Relaxed crystal structures

MnSe (P63/mmc), relaxed in r2SCAN:
{"group": "P6_3/mmc", "cell": {"a": 3.814, "c": 6.275}, "sites": [["Mn", "2a", 0, 0, 0], ["Se", "2c", "1/3", "2/3", 0.25]]}

Mn11CrSe12 (C2/m), relaxed in HSE06:
{"group": "C2/m", "cell": {"a": 6.7, "b": 11.439, "c": 12.648, "beta": 88.71}, "sites": [["Cr", "2a", 0, 0, 0], ["Mn", "4g", 0, 0.3359, 0], ["Mn", "2c", 0, 0, 0.5], ["Mn", "4h", 0, 0.3325, 0.5], ["Mn", "4i", 0.0086, 0, 0.2492], ["Mn", "8j", 0.0107, 0.3348, 0.2498], ["Se", "4i", 0.3447, 0, 0.1298], ["Se", "8j", 0.8415, 0.1638, 0.1209], ["Se", "4i", 0.3265, 0, 0.6233], ["Se", "8j", 0.8286, 0.1676, 0.6262]]}

Mn11RhSe12 (C2/m), relaxed in r2SCANh:
{"group": "C2/m", "cell": {"a": 6.668, "b": 11.379, "c": 12.538, "beta": 88.61}, "sites": [["Rh", "2a", 0, 0, 0], ["Mn", "4g", 0, 0.336, 0], ["Mn", "2c", 0, 0, 0.5], ["Mn", "4h", 0, 0.3321, 0.5], ["Mn", "4i", 0.0086, 0, 0.2463], ["Mn", "8j", 0.0121, 0.3357, 0.2484], ["Se", "4i", 0.3421, 0, 0.1279], ["Se", "8j", 0.8432, 0.1618, 0.118], ["Se", "4i", 0.3262, 0, 0.6237], ["Se", "8j", 0.828, 0.1679, 0.6275]]}

Mn11RhSe12 (C2/m), relaxed in r2SCAN:
{"group": "C2/m", "cell": {"a": 6.636, "b": 11.34, "c": 12.438, "beta": 88.8}, "sites": [["Rh", "2a", 0, 0, 0], ["Mn", "4g", 0, 0.3355, 0], ["Mn", "2c", 0, 0, 0.5], ["Mn", "4h", 0, 0.3324, 0.5], ["Mn", "4i", 0.0081, 0, 0.2461], ["Mn", "8j", 0.0105, 0.3358, 0.2486], ["Se", "4i", 0.3407, 0, 0.1273], ["Se", "8j", 0.8414, 0.1627, 0.1189], ["Se", "4i", 0.3269, 0, 0.6239], ["Se", "8j", 0.8288, 0.1677, 0.6273]]}

Mn11IrSe12 (C2/m), relaxed in r2SCANh:
{"group": "C2/m", "cell": {"a": 6.683, "b": 11.389, "c": 12.51, "beta": 88.28}, "sites": [["Ir", "2a", 0, 0, 0], ["Mn", "4g", 0, 0.337, 0], ["Mn", "2c", 0, 0, 0.5], ["Mn", "4h", 0, 0.3316, 0.5], ["Mn", "4i", 0.0102, 0, 0.2449], ["Mn", "8j", 0.0153, 0.3365, 0.2487], ["Se", "4i", 0.3448, 0, 0.1288], ["Se", "8j", 0.8442, 0.1615, 0.1164], ["Se", "4i", 0.3245, 0, 0.6232], ["Se", "8j", 0.827, 0.168, 0.6281]]}

Mn11AuSe12 (C2/m), relaxed in r2SCANh:
{"group": "C2/m", "cell": {"a": 6.607, "b": 11.615, "c": 12.644, "beta": 91.57}, "sites": [["Au", "2a", 0, 0, 0], ["Mn", "4g", 0, 0.3292, 0], ["Mn", "2c", 0, 0, 0.5], ["Mn", "4h", 0, 0.3338, 0.5], ["Mn", "4i", -0.0099, 0, 0.2456], ["Mn", "8j", -0.0119, 0.3327, 0.2524], ["Se", "4i", 0.3258, 0, 0.121], ["Se", "8j", 0.8183, 0.1718, 0.131], ["Se", "4i", 0.3406, 0, 0.6269], ["Se", "8j", 0.8394, 0.1653, 0.6237]]}
